Relaxed surfaces of TiAl2 (I41/amd)

Miller indices refer to the conventional cell with roughly a = 4.0 Å, c = 24.3 Å. A slab's termination, or an adsorbate's site, needn't be the most stable one. Unless it was free, the lattice is the bulk crystal's, which may come from another functional.

A (116) slab (40 Al and 20 Ti atoms), relaxed in r2SCAN:
60
Lattice="5.5856 0 0 0 14.704 0 0 0 24.0285" pbc="T T F"
Al 5.552 6.548 7.246
Al 1.43 13.9 7.246
Al 2.86 1.672 7.35
Al 1.343 4.078 7.27
Al 2.747 6.519 7.265
Al 4.122 9.024 7.35
Al 0.053 11.43 7.27
Al 4.235 13.871 7.265
Ti 0.045 1.58 7.496
Ti 1.351 8.931 7.496
Ti 4.195 4.145 7.585
Ti 2.787 11.497 7.585
Al 0.011 0.088 9.744
Al 4.176 2.434 9.695
Al 0.021 4.984 9.687
Al 2.775 4.98 9.683
Ti 4.181 7.321 9.687
Al 1.385 7.44 9.744
Al 2.806 9.786 9.695
Al 1.375 12.336 9.687
Al 4.206 12.332 9.683
Ti 2.801 14.673 9.687
Ti 1.392 2.602 9.779
Ti 0.004 9.954 9.779
Ti 1.385 5.734 11.94
Ti 0.011 13.086 11.94
Al 1.389 0.868 11.977
Al 2.78 3.367 12.016
Al 5.573 3.38 12.013
Al 0.007 8.22 11.977
Al 1.409 10.732 12.013
Al 4.202 10.719 12.016
Ti 4.178 1.013 12.088
Al 4.182 5.88 12.052
Ti 2.804 8.365 12.088
Al 2.8 13.232 12.052
Ti 4.185 4.145 14.25
Ti 2.797 11.497 14.25
Al 2.814 1.764 14.341
Al 5.568 1.767 14.345
Al 1.383 4.313 14.333
Al 2.804 6.659 14.284
Ti 0.008 6.778 14.342
Al 1.414 9.119 14.345
Al 4.168 9.116 14.341
Al 0.014 11.665 14.333
Al 4.178 14.011 14.284
Ti 1.388 14.13 14.342
Ti 1.402 2.603 16.443
Ti 5.58 9.955 16.443
Ti 2.838 5.168 16.532
Ti 4.144 12.52 16.532
Al 0.067 5.075 16.679
Al 1.329 12.427 16.679
Al 2.76 0.199 16.782
Al 5.54 0.228 16.763
Al 4.136 2.669 16.759
Al 1.442 7.58 16.763
Al 4.222 7.551 16.782
Al 2.846 10.021 16.759

A (001) slab (8 Al and 4 Ti atoms), relaxed in r2SCAN:
12
Lattice="3.9496 0 0 0 3.9496 0 0 0 24.9144" pbc="T T F"
Al 0 0 7.335
Ti 1.975 1.975 7.597
Al 1.975 0 9.421
Al 0 1.975 9.418
Ti 1.975 1.975 11.327
Al 0 0 11.515
Al 0 1.975 13.399
Ti 1.975 0 13.587
Al 0 0 15.496
Al 1.975 1.975 15.494
Ti 1.975 0 17.317
Al 0 1.975 17.579

A (118) slab (40 Al and 20 Ti atoms), relaxed in r2SCAN:
60
Lattice="5.5856 0 0 2.7928 16.4561 0 0 0 24.71" pbc="T T F"
Al 4.16 12.888 7.34
Ti 6.932 12.899 7.587
Al 2.742 15.258 7.595
Al 5.538 15.257 7.612
Al 4.115 1.229 8.04
Ti 1.344 1.116 8.173
Al 5.63 3.599 8.307
Ti 2.782 3.628 8.634
Al 1.427 6.041 8.595
Al 4.232 6.007 8.614
Al 2.862 8.454 9.009
Ti 5.623 8.338 9.138
Al 6.958 10.798 9.317
Ti 4.202 10.969 9.485
Al 2.792 13.319 9.753
Al 5.548 13.341 9.775
Ti 6.961 15.656 10.101
Al 4.166 15.764 10.176
Al 2.791 1.644 10.477
Ti 5.572 1.792 10.583
Al 1.372 4.16 10.829
Al 4.203 4.162 10.824
Ti 2.81 6.478 11.129
Al 5.6 6.58 11.184
Al 4.182 8.926 11.41
Ti 6.983 9.049 11.548
Al 2.792 11.402 11.794
Al 5.596 11.398 11.802
Ti 4.177 13.748 12.085
Al 6.978 13.887 12.221
Al 2.797 16.219 12.489
Ti 5.598 16.358 12.625
Al 4.19 2.248 12.916
Al 1.385 2.253 12.908
Ti 5.585 4.602 13.162
Al 2.8 4.725 13.3
Al 1.382 7.07 13.526
Ti 4.172 7.172 13.581
Al 2.779 9.489 13.886
Al 5.61 9.49 13.881
Ti 6.996 11.858 14.127
Al 4.191 12.007 14.233
Al 5.608 14.343 14.534
Ti 2.813 14.45 14.609
Al 1.434 0.309 14.935
Al 4.19 0.331 14.957
Ti 2.78 2.681 15.225
Al 5.609 2.852 15.393
Ti 1.359 5.313 15.572
Al 4.12 5.197 15.701
Al 2.75 7.643 16.096
Al 5.555 7.61 16.115
Ti 4.2 10.022 16.076
Al 6.937 10.051 16.403
Ti 5.638 12.534 16.537
Al 2.867 12.422 16.67
Ti 5.635 0.751 17.123
Al 4.237 14.85 17.098
Al 7.032 14.849 17.115
Al 2.822 0.762 17.37

A (114) slab (40 Al and 20 Ti atoms), relaxed in r2SCAN:
60
Lattice="5.5856 0 0 2.7928 13.312 0 0 0 27.0619" pbc="T T F"
Al 6.978 7.851 7.413
Ti 4.121 7.801 7.519
Al 2.761 5.436 7.691
Al 5.535 5.447 7.706
Al 4.134 3.02 8.118
Ti 1.398 3.148 8.413
Al 5.646 0.675 8.589
Ti 2.829 0.6 8.761
Al 4.222 11.522 8.901
Al 6.996 11.539 8.909
Al 5.595 9.102 9.421
Ti 2.791 9.186 9.581
Ti 6.965 6.631 9.981
Al 4.188 6.758 9.982
Al 2.817 4.319 10.342
Al 5.566 4.318 10.338
Al 1.386 1.816 10.778
Ti 4.192 1.988 10.842
Ti 2.802 12.707 11.176
Al 5.598 12.822 11.226
Al 4.2 10.398 11.576
Al 6.984 10.393 11.564
Al 2.805 7.905 12.043
Ti 5.594 8.085 12.089
Ti 4.182 5.436 12.419
Al 1.392 5.611 12.518
Al 2.786 3.135 12.907
Al 5.569 3.129 12.911
Al 4.18 0.661 13.301
Ti 1.381 0.837 13.386
Ti 5.601 11.514 13.676
Al 2.802 11.69 13.76
Al 4.196 9.216 14.155
Al 6.999 9.222 14.151
Al 5.59 6.74 14.543
Ti 2.8 6.915 14.643
Ti 1.388 4.266 14.973
Al 4.177 4.446 15.019
Al 2.782 1.953 15.486
Al 5.583 1.959 15.498
Al 4.177 12.841 15.836
Ti 6.973 12.956 15.886
Ti 2.79 10.363 16.22
Al 5.596 10.535 16.284
Al 4.165 8.033 16.72
Al 7.001 8.033 16.724
Al 2.794 5.593 17.08
Ti 5.602 5.72 17.081
Ti 4.191 3.165 17.481
Al 1.387 3.249 17.641
Al 2.76 0.829 18.161
Al 5.571 0.812 18.153
Ti 4.153 11.751 18.3
Al 6.922 11.676 18.473
Ti 5.584 9.203 18.649
Al 2.848 9.331 18.944
Al 4.221 6.915 19.371
Al 7.033 6.904 19.356
Ti 2.861 4.55 19.543
Al 5.589 4.5 19.649
